Relaxed crystal structures

Fe2PdAs2 (I4/mmm), relaxed in r2SCAN:
{"group": "I4/mmm", "cell": {"a": 3.78, "c": 10.548}, "sites": [["Pd", "2a", 0, 0, 0], ["Fe", "4d", 0, 0.5, 0.25], ["As", "4e", 0, 0, 0.3873]]}

Fe2PdSi2 (C2/m), relaxed in r2SCAN:
{"group": "C2/m", "cell": {"a": 8.013, "b": 3.765, "c": 4.516, "beta": 97.47}, "sites": [["Fe", "4i", 0.2914, 0, 0.736], ["Pd", "2a", 0, 0, 0], ["Si", "4i", 0.3957, 0, 0.278]]}

Fe2PdSi2 (I4/mmm), no spin, relaxed in r2SCAN:
{"group": "I4/mmm", "cell": {"a": 3.59, "c": 10.011}, "sites": [["Pd", "2a", 0, 0, 0], ["Fe", "4d", 0, 0.5, 0.25], ["Si", "4e", 0, 0, 0.3855]]}

Y2Fe2Pd (I4/mmm), relaxed in r2SCAN:
{"group": "I4/mmm", "cell": {"a": 3.461, "c": 16.798}, "sites": [["Pd", "2a", 0, 0, 0], ["Fe", "4d", 0, 0.5, 0.25], ["Y", "4e", 0, 0, 0.3948]]}

Y2Co2Pd (I4/mmm), relaxed in r2SCAN:
{"group": "I4/mmm", "cell": {"a": 3.393, "c": 16.717}, "sites": [["Pd", "2a", 0, 0, 0], ["Co", "4d", 0, 0.5, 0.25], ["Y", "4e", 0, 0, 0.393]]}

Y2Co2Pd (I4/mmm), relaxed in PBEsol:
{"group": "I4/mmm", "cell": {"a": 3.358, "c": 16.337}, "sites": [["Pd", "2a", 0, 0, 0], ["Co", "4d", 0, 0.5, 0.25], ["Y", "4e", 0, 0, 0.3907]]}

Co2PdTe2 (I4/mmm), relaxed in r2SCAN:
{"group": "I4/mmm", "cell": {"a": 3.515, "c": 15.068}, "sites": [["Pd", "2a", 0, 0, 0], ["Co", "4d", 0, 0.5, 0.25], ["Te", "4e", 0, 0, 0.3796]]}

Co2PdBi2 (I4/mmm), relaxed in r2SCAN:
{"group": "I4/mmm", "cell": {"a": 3.373, "c": 16.72}, "sites": [["Pd", "2a", 0, 0, 0], ["Co", "4d", 0, 0.5, 0.25], ["Bi", "4e", 0, 0, 0.3885]]}

Co2PdSb2 (Immm), relaxed in r2SCAN:
{"group": "Immm", "cell": {"a": 3.102, "b": 3.704, "c": 16.581}, "sites": [["Co", "4i", 0, 0, 0.2626], ["Pd", "2a", 0, 0, 0], ["Sb", "4j", 0.5, 0, 0.131]]}

Co2PdSn2 (I4/mmm), relaxed in r2SCAN:
{"group": "I4/mmm", "cell": {"a": 3.253, "c": 15.972}, "sites": [["Pd", "2a", 0, 0, 0], ["Co", "4d", 0, 0.5, 0.25], ["Sn", "4e", 0, 0, 0.3893]]}

Co2PdIn2 (I4/mmm), relaxed in r2SCAN:
{"group": "I4/mmm", "cell": {"a": 3.277, "c": 15.474}, "sites": [["Pd", "2a", 0, 0, 0], ["Co", "4d", 0, 0.5, 0.25], ["In", "4e", 0, 0, 0.3932]]}
